Relaxed crystal structures

CaNb2Ir2 (I4/mmm), relaxed in r2SCAN:
{"group": "I4/mmm", "cell": {"a": 4.459, "c": 10.358}, "sites": [["Ca", "2a", 0, 0, 0], ["Nb", "4d", 0, 0.5, 0.25], ["Ir", "4e", 0, 0, 0.3748]]}

CaIr2Al2 (I4/mmm), relaxed in r2SCAN:
{"group": "I4/mmm", "cell": {"a": 4.08, "c": 10.885}, "sites": [["Ca", "2a", 0, 0, 0], ["Al", "4d", 0, 0.5, 0.25], ["Ir", "4e", 0, 0, 0.3842]]}

CaIr2Be2 (I4/mmm), relaxed in r2SCAN:
{"group": "I4/mmm", "cell": {"a": 3.989, "c": 9.485}, "sites": [["Ca", "2a", 0, 0, 0], ["Be", "4d", 0, 0.5, 0.25], ["Ir", "4e", 0, 0, 0.3705]]}

CaIr2Be2 (C2/m), relaxed in r2SCAN:
{"group": "I2/m", "cell": {"a": 4.127, "b": 3.915, "c": 9.105, "beta": 93.09}, "sites": [["Ca", "2a", 0, 0, 0], ["Be", "4i", 0.43, 0, 0.2489], ["Ir", "4i", -0.0586, 0, 0.363]]}

CaPt2Al2 (I4/mmm), relaxed in r2SCAN:
{"group": "I4/mmm", "cell": {"a": 4.149, "c": 10.821}, "sites": [["Ca", "2a", 0, 0, 0], ["Pt", "4d", 0, 0.5, 0.25], ["Al", "4e", 0, 0, 0.3766]]}

CaIr2Si2 (P4/nmm), relaxed in r2SCAN:
{"group": "P4/nmm", "origin": 2, "cell": {"a": 4.104, "c": 9.933}, "sites": [["Ca", "2c", 0.25, 0.25, 0.251], ["Ir", "2a", 0.75, 0.25, 0], ["Ir", "2c", 0.25, 0.25, 0.6284], ["Si", "2b", 0.75, 0.25, 0.5], ["Si", "2c", 0.25, 0.25, 0.8737]]}

CaIr2Si2 (Pnma), relaxed in r2SCAN:
{"group": "Pnma", "cell": {"a": 9.087, "b": 4.015, "c": 9.967}, "sites": [["Ca", "4c", 0.2473, 0.25, 0.3443], ["Ir", "4c", 0.0254, 0.25, 0.6076], ["Ir", "4c", 0.0929, 0.25, 0.0524], ["Si", "4c", 0.4679, 0.25, 0.6638], ["Si", "4c", 0.3478, 0.25, 0.0677]]}
